Relaxed structures from a DFT study of SiCl3CH3 adsorbed on Si-terminated PtSi(011) (axes b < a < c)

They can include metastable forms and reference structures, such as a clean host or a free molecule. Learned potentials proposed many of the starting structures, and made any amorphous part.

A slab (CCl3H3Pt48Si49), relaxed in rev-vdW-DF2 with the first 48 atoms held:
104
Lattice="13.2958 0 0 -5.9615 11.8844 0 0 0 27.5" pbc="T T F"
Si 6.135 1.099 6
Si 12.101 1.52 6
Si 1.321 4.07 6
Si 7.286 4.491 6
Si -3.494 7.041 6
Si 2.472 7.462 6
Si 4.988 10.012 6
Si -2.342 10.433 6
Pt 3.877 0.831 6.859
Pt 8.06 2.352 6.859
Pt -0.938 3.802 6.859
Pt 3.245 5.323 6.859
Pt 7.544 6.773 6.859
Pt -1.569 8.294 6.859
Pt 2.729 9.744 6.859
Pt 6.912 11.265 6.859
Pt 10.164 0.376 7.21
Pt 1.167 1.826 7.21
Pt 5.35 3.347 7.21
Pt 9.648 4.797 7.21
Pt 0.535 6.318 7.21
Pt 4.834 7.768 7.21
Pt -4.279 9.289 7.21
Pt 0.019 10.739 7.21
Si 7.906 0.108 8.069
Si 10.422 2.658 8.069
Si 3.091 3.079 8.069
Si 5.607 5.629 8.069
Si -1.723 6.051 8.069
Si 0.793 8.601 8.069
Si 6.758 9.022 8.069
Si -4.021 11.572 8.069
Si 4.608 0.151 9.099
Si 7.124 2.701 9.099
Si -0.206 3.122 9.099
Si 2.31 5.672 9.099
Si 8.275 6.093 9.099
Si -2.505 8.643 9.099
Si 3.461 9.065 9.099
Si 5.977 11.615 9.099
Pt 0.567 0.984 9.958
Pt 4.866 2.433 9.958
Pt 9.049 3.955 9.958
Pt 0.051 5.405 9.958
Pt 4.234 6.926 9.958
Pt 8.533 8.376 9.958
Pt -0.58 9.897 9.958
Pt 3.719 11.347 9.958
Pt 6.953 0.473 10.266
Pt 11.175 1.971 10.264
Pt 2.139 3.445 10.264
Pt 6.362 4.942 10.266
Pt -2.677 6.417 10.265
Pt 1.547 7.913 10.267
Pt 5.806 9.387 10.267
Pt -3.268 10.884 10.266
Si 2.845 1.302 11.119
Si 8.943 1.641 11.12
Si -1.97 4.274 11.116
Si 4.13 4.612 11.12
Si 6.512 7.244 11.122
Si -0.685 7.583 11.12
Si 1.697 10.215 11.122
Si 7.796 10.554 11.119
Si -0.438 1.226 12.289
Si 5.535 1.646 12.289
Si 8.046 4.199 12.289
Si 0.718 4.616 12.289
Si 3.231 7.169 12.288
Si 9.2 7.59 12.289
Si -1.581 10.141 12.289
Si 4.386 10.557 12.289
Pt 10.531 0.983 13.041
Pt 1.546 2.427 13.038
Pt 5.721 3.956 13.048
Pt 10.026 5.403 13.047
Pt 0.906 6.926 13.048
Pt 5.212 8.371 13.05
Pt -3.908 9.899 13.048
Pt 0.399 11.343 13.049
Pt 3.579 0.43 13.199
Pt 7.835 1.904 13.2
Pt -1.241 3.399 13.191
Pt 3.021 4.873 13.198
Pt 7.244 6.373 13.201
Pt -1.794 7.848 13.199
Pt 2.43 9.342 13.2
Pt 6.688 10.815 13.198
Si 1.297 0.172 14.158
Si 3.816 2.72 14.166
Si 9.774 3.144 14.163
Si -0.999 5.692 14.158
Si 4.961 6.114 14.164
Si 7.481 8.664 14.168
Si 0.148 9.086 14.165
Si 2.669 11.634 14.166
H 11.024 4.352 16.811
Cl 11.888 1.075 16.893
Cl 0.983 3.394 16.867
Si -0.714 2.763 17.844
C -2.002 4.089 17.845
H 10.393 3.738 18.369
H -1.619 4.986 18.352
Cl -0.192 2.247 19.762

A slab (CCl3H3Pt48Si49), relaxed in rev-vdW-DF2 with the first 48 atoms held:
104
Lattice="13.2958 0 0 -5.9615 11.8844 0 0 0 27.5" pbc="T T F"
Si 6.135 1.099 6
Si 12.101 1.52 6
Si 1.321 4.07 6
Si 7.286 4.491 6
Si -3.494 7.041 6
Si 2.472 7.462 6
Si 4.988 10.012 6
Si -2.342 10.433 6
Pt 3.877 0.831 6.859
Pt 8.06 2.352 6.859
Pt -0.938 3.802 6.859
Pt 3.245 5.323 6.859
Pt 7.544 6.773 6.859
Pt -1.569 8.294 6.859
Pt 2.729 9.744 6.859
Pt 6.912 11.265 6.859
Pt 10.164 0.376 7.21
Pt 1.167 1.826 7.21
Pt 5.35 3.347 7.21
Pt 9.648 4.797 7.21
Pt 0.535 6.318 7.21
Pt 4.834 7.768 7.21
Pt -4.279 9.289 7.21
Pt 0.019 10.739 7.21
Si 7.906 0.108 8.069
Si 10.422 2.658 8.069
Si 3.091 3.079 8.069
Si 5.607 5.629 8.069
Si -1.723 6.051 8.069
Si 0.793 8.601 8.069
Si 6.758 9.022 8.069
Si -4.021 11.572 8.069
Si 4.608 0.151 9.099
Si 7.124 2.701 9.099
Si -0.206 3.122 9.099
Si 2.31 5.672 9.099
Si 8.275 6.093 9.099
Si -2.505 8.643 9.099
Si 3.461 9.065 9.099
Si 5.977 11.615 9.099
Pt 0.567 0.984 9.958
Pt 4.866 2.433 9.958
Pt 9.049 3.955 9.958
Pt 0.051 5.405 9.958
Pt 4.234 6.926 9.958
Pt 8.533 8.376 9.958
Pt -0.58 9.897 9.958
Pt 3.719 11.347 9.958
Pt 6.953 0.473 10.266
Pt 11.175 1.97 10.266
Pt 2.137 3.446 10.266
Pt 6.361 4.941 10.267
Pt -2.676 6.416 10.267
Pt 1.547 7.912 10.265
Pt 5.806 9.387 10.266
Pt -3.268 10.885 10.265
Si 2.846 1.304 11.114
Si 8.943 1.64 11.122
Si -1.97 4.273 11.122
Si 4.129 4.612 11.121
Si 6.512 7.244 11.122
Si -0.685 7.582 11.12
Si 1.699 10.214 11.119
Si 7.795 10.554 11.121
Si -0.439 1.229 12.287
Si 5.535 1.645 12.286
Si 8.045 4.198 12.29
Si 0.718 4.618 12.29
Si 3.232 7.169 12.289
Si 9.2 7.587 12.289
Si -1.583 10.137 12.289
Si 4.388 10.56 12.29
Pt 10.533 0.985 13.048
Pt 1.544 2.43 13.046
Pt 5.72 3.954 13.049
Pt 0.907 6.926 13.048
Pt 5.214 8.371 13.049
Pt -3.911 9.896 13.041
Pt 0.398 11.342 13.045
Pt 10.026 5.399 13.05
Pt 3.577 0.426 13.189
Pt 7.835 1.903 13.202
Pt -1.238 3.401 13.201
Pt 3.021 4.875 13.2
Pt 7.244 6.371 13.2
Pt -1.793 7.842 13.198
Pt 2.432 9.342 13.198
Pt 6.688 10.818 13.202
Si 1.297 0.174 14.152
Si 3.81 2.719 14.16
Si 9.775 3.143 14.166
Si -0.999 5.692 14.168
Si 4.963 6.114 14.164
Si 7.482 8.663 14.168
Si 0.15 9.083 14.161
Si 2.669 11.632 14.168
H 5.527 0.357 16.028
Cl -2.675 9.877 16.905
C 5.599 0.219 17.118
H 0.384 11.322 17.326
Cl 2.55 1.19 17.463
H 5.93 1.162 17.576
Si -2.005 11.605 17.799
Cl -1.903 11.286 19.823

A slab (CCl3H3Pt48Si49), relaxed in rev-vdW-DF2 with the first 48 atoms held:
104
Lattice="13.2958 0 0 -5.9615 11.8844 0 0 0 27.5" pbc="T T F"
Si 6.135 1.099 6
Si 12.101 1.52 6
Si 1.321 4.07 6
Si 7.286 4.491 6
Si -3.494 7.041 6
Si 2.472 7.462 6
Si 4.988 10.012 6
Si -2.342 10.433 6
Pt 3.877 0.831 6.859
Pt 8.06 2.352 6.859
Pt -0.938 3.802 6.859
Pt 3.245 5.323 6.859
Pt 7.544 6.773 6.859
Pt -1.569 8.294 6.859
Pt 2.729 9.744 6.859
Pt 6.912 11.265 6.859
Pt 10.164 0.376 7.21
Pt 1.167 1.826 7.21
Pt 5.35 3.347 7.21
Pt 9.648 4.797 7.21
Pt 0.535 6.318 7.21
Pt 4.834 7.768 7.21
Pt -4.279 9.289 7.21
Pt 0.019 10.739 7.21
Si 7.906 0.108 8.069
Si 10.422 2.658 8.069
Si 3.091 3.079 8.069
Si 5.607 5.629 8.069
Si -1.723 6.051 8.069
Si 0.793 8.601 8.069
Si 6.758 9.022 8.069
Si -4.021 11.572 8.069
Si 4.608 0.151 9.099
Si 7.124 2.701 9.099
Si -0.206 3.122 9.099
Si 2.31 5.672 9.099
Si 8.275 6.093 9.099
Si -2.505 8.643 9.099
Si 3.461 9.065 9.099
Si 5.977 11.615 9.099
Pt 0.567 0.984 9.958
Pt 4.866 2.433 9.958
Pt 9.049 3.955 9.958
Pt 0.051 5.405 9.958
Pt 4.234 6.926 9.958
Pt 8.533 8.376 9.958
Pt -0.58 9.897 9.958
Pt 3.719 11.347 9.958
Pt 6.954 0.474 10.264
Pt 11.176 1.971 10.266
Pt 2.138 3.445 10.265
Pt 6.361 4.941 10.267
Pt -2.676 6.416 10.267
Pt 1.547 7.913 10.266
Pt 5.806 9.387 10.266
Pt -3.268 10.884 10.264
Si 2.844 1.303 11.116
Si 8.944 1.641 11.12
Si -1.97 4.273 11.122
Si 4.129 4.612 11.12
Si 6.512 7.244 11.122
Si -0.685 7.583 11.12
Si 1.698 10.215 11.119
Si 7.796 10.555 11.12
Si -0.435 1.228 12.289
Si 5.534 1.645 12.289
Si 8.046 4.198 12.288
Si 0.718 4.619 12.289
Si 3.233 7.171 12.289
Si 9.2 7.587 12.289
Si -1.586 10.14 12.289
Si 4.388 10.56 12.289
Pt 10.535 0.985 13.048
Pt 1.544 2.433 13.047
Pt 5.72 3.955 13.047
Pt 10.026 5.4 13.05
Pt 0.907 6.928 13.048
Pt 5.214 8.372 13.049
Pt -3.912 9.897 13.042
Pt 0.399 11.34 13.04
Pt 3.573 0.428 13.191
Pt 7.836 1.902 13.198
Pt -1.238 3.402 13.201
Pt 3.02 4.877 13.198
Pt 7.244 6.371 13.2
Pt -1.794 7.844 13.198
Pt 2.432 9.344 13.2
Pt 6.688 10.818 13.2
Si 1.292 0.173 14.165
Si 3.816 2.722 14.153
Si 9.776 3.143 14.165
Si -1 5.693 14.168
Si 4.963 6.115 14.165
Si 7.484 8.663 14.166
Si 0.15 9.086 14.157
Si 2.669 11.634 14.166
H 2.59 1.515 16.799
Cl 5.872 0.633 16.872
Cl -2.43 10.148 16.888
C 2.867 1.264 17.835
Si -1.778 11.851 17.841
H 3.23 2.172 18.336
H 1.974 0.896 18.361
Cl -1.255 11.349 19.761

A slab (CCl3H3Pt48Si49), relaxed in rev-vdW-DF2 with the first 48 atoms held:
104
Lattice="13.2958 0 0 -5.9615 11.8844 0 0 0 27.5" pbc="T T F"
Si 6.135 1.099 6
Si 12.101 1.52 6
Si 1.321 4.07 6
Si 7.286 4.491 6
Si -3.494 7.041 6
Si 2.472 7.462 6
Si 4.988 10.012 6
Si -2.342 10.433 6
Pt 3.877 0.831 6.859
Pt 8.06 2.352 6.859
Pt -0.938 3.802 6.859
Pt 3.245 5.323 6.859
Pt 7.544 6.773 6.859
Pt -1.569 8.294 6.859
Pt 2.729 9.744 6.859
Pt 6.912 11.265 6.859
Pt 10.164 0.376 7.21
Pt 1.167 1.826 7.21
Pt 5.35 3.347 7.21
Pt 9.648 4.797 7.21
Pt 0.535 6.318 7.21
Pt 4.834 7.768 7.21
Pt -4.279 9.289 7.21
Pt 0.019 10.739 7.21
Si 7.906 0.108 8.069
Si 10.422 2.658 8.069
Si 3.091 3.079 8.069
Si 5.607 5.629 8.069
Si -1.723 6.051 8.069
Si 0.793 8.601 8.069
Si 6.758 9.022 8.069
Si -4.021 11.572 8.069
Si 4.608 0.151 9.099
Si 7.124 2.701 9.099
Si -0.206 3.122 9.099
Si 2.31 5.672 9.099
Si 8.275 6.093 9.099
Si -2.505 8.643 9.099
Si 3.461 9.065 9.099
Si 5.977 11.615 9.099
Pt 0.567 0.984 9.958
Pt 4.866 2.433 9.958
Pt 9.049 3.955 9.958
Pt 0.051 5.405 9.958
Pt 4.234 6.926 9.958
Pt 8.533 8.376 9.958
Pt -0.58 9.897 9.958
Pt 3.719 11.347 9.958
Pt 6.953 0.474 10.267
Pt 11.175 1.971 10.265
Pt 2.138 3.444 10.265
Pt 6.361 4.942 10.267
Pt -2.675 6.416 10.263
Pt 1.546 7.913 10.266
Pt 5.805 9.387 10.267
Pt -3.268 10.884 10.267
Si 2.845 1.302 11.121
Si 8.944 1.641 11.121
Si -1.969 4.272 11.12
Si 4.128 4.612 11.12
Si 6.514 7.245 11.114
Si -0.686 7.583 11.121
Si 1.696 10.216 11.122
Si 7.796 10.554 11.12
Si -0.435 1.227 12.288
Si 5.532 1.647 12.29
Si 8.047 4.195 12.289
Si 0.72 4.617 12.289
Si 3.226 7.172 12.285
Si 9.202 7.587 12.288
Si -1.584 10.141 12.29
Si 4.383 10.561 12.289
Pt 10.535 0.985 13.047
Pt 1.546 2.429 13.049
Pt 5.721 3.955 13.05
Pt 10.031 5.398 13.038
Pt 0.904 6.927 13.049
Pt 5.21 8.373 13.045
Pt -3.91 9.896 13.05
Pt 0.396 11.343 13.051
Pt 3.576 0.43 13.2
Pt 7.834 1.902 13.2
Pt -1.235 3.4 13.2
Pt 3.02 4.875 13.2
Pt 7.244 6.369 13.19
Pt -1.793 7.846 13.2
Pt 2.427 9.345 13.201
Pt 6.687 10.818 13.198
Si 4.958 6.121 14.146
Si 1.295 0.172 14.165
Si 3.813 2.721 14.172
Si 9.781 3.141 14.165
Si -1 5.691 14.165
Si 7.477 8.661 14.158
Si 0.145 9.087 14.166
Si 2.667 11.636 14.167
H 6.863 4.023 16.074
Cl 9.314 6.241 16.842
C 7.049 3.972 17.157
H 7.828 3.218 17.346
Cl 6.144 7.044 17.458
H 6.123 3.664 17.664
Si 7.597 5.619 17.789
Cl 7.964 5.552 19.806

A slab (CCl3H3Pt48Si49), relaxed in rev-vdW-DF2 with the first 48 atoms held:
104
Lattice="13.2958 0 0 -5.9615 11.8844 0 0 0 27.5" pbc="T T F"
Si 6.135 1.099 6
Si 12.101 1.52 6
Si 1.321 4.07 6
Si 7.286 4.491 6
Si -3.494 7.041 6
Si 2.472 7.462 6
Si 4.988 10.012 6
Si -2.342 10.433 6
Pt 3.877 0.831 6.859
Pt 8.06 2.352 6.859
Pt -0.938 3.802 6.859
Pt 3.245 5.323 6.859
Pt 7.544 6.773 6.859
Pt -1.569 8.294 6.859
Pt 2.729 9.744 6.859
Pt 6.912 11.265 6.859
Pt 10.164 0.376 7.21
Pt 1.167 1.826 7.21
Pt 5.35 3.347 7.21
Pt 9.648 4.797 7.21
Pt 0.535 6.318 7.21
Pt 4.834 7.768 7.21
Pt -4.279 9.289 7.21
Pt 0.019 10.739 7.21
Si 7.906 0.108 8.069
Si 10.422 2.658 8.069
Si 3.091 3.079 8.069
Si 5.607 5.629 8.069
Si -1.723 6.051 8.069
Si 0.793 8.601 8.069
Si 6.758 9.022 8.069
Si -4.021 11.572 8.069
Si 4.608 0.151 9.099
Si 7.124 2.701 9.099
Si -0.206 3.122 9.099
Si 2.31 5.672 9.099
Si 8.275 6.093 9.099
Si -2.505 8.643 9.099
Si 3.461 9.065 9.099
Si 5.977 11.615 9.099
Pt 0.567 0.984 9.958
Pt 4.866 2.433 9.958
Pt 9.049 3.955 9.958
Pt 0.051 5.405 9.958
Pt 4.234 6.926 9.958
Pt 8.533 8.376 9.958
Pt -0.58 9.897 9.958
Pt 3.719 11.347 9.958
Pt 6.953 0.473 10.266
Pt 11.175 1.971 10.264
Pt 2.139 3.445 10.264
Pt 6.362 4.942 10.266
Pt -2.677 6.417 10.265
Pt 1.547 7.913 10.267
Pt 5.806 9.387 10.267
Pt -3.268 10.884 10.266
Si 2.846 1.302 11.119
Si 8.943 1.641 11.12
Si -1.97 4.274 11.116
Si 4.13 4.612 11.12
Si 6.512 7.244 11.122
Si -0.686 7.583 11.12
Si 1.697 10.215 11.122
Si 7.796 10.554 11.119
Si -0.438 1.226 12.289
Si 5.535 1.646 12.289
Si 8.046 4.199 12.289
Si 0.719 4.616 12.289
Si 3.232 7.169 12.288
Si 9.2 7.59 12.289
Si -1.581 10.142 12.289
Si 4.386 10.557 12.289
Pt 10.531 0.983 13.042
Pt 1.546 2.427 13.039
Pt 5.721 3.956 13.048
Pt 10.026 5.403 13.047
Pt 0.906 6.926 13.048
Pt 5.212 8.371 13.05
Pt -3.908 9.899 13.048
Pt 0.4 11.343 13.049
Pt 3.579 0.43 13.199
Pt 7.836 1.904 13.2
Pt -1.241 3.399 13.191
Pt 3.022 4.873 13.198
Pt 7.244 6.373 13.201
Pt -1.794 7.848 13.198
Pt 2.43 9.342 13.2
Pt 6.688 10.815 13.198
Si 1.297 0.172 14.158
Si 3.816 2.72 14.165
Si 9.774 3.144 14.164
Si -0.998 5.693 14.156
Si 4.962 6.114 14.164
Si 7.481 8.664 14.168
Si 0.148 9.086 14.165
Si 2.67 11.634 14.166
H 11.062 4.424 16.8
Cl 11.94 1.155 16.893
Cl 1.029 3.479 16.866
Si -0.669 2.847 17.841
C -1.961 4.169 17.836
H -1.579 5.071 18.335
H 10.437 3.82 18.364
Cl -0.151 2.339 19.762
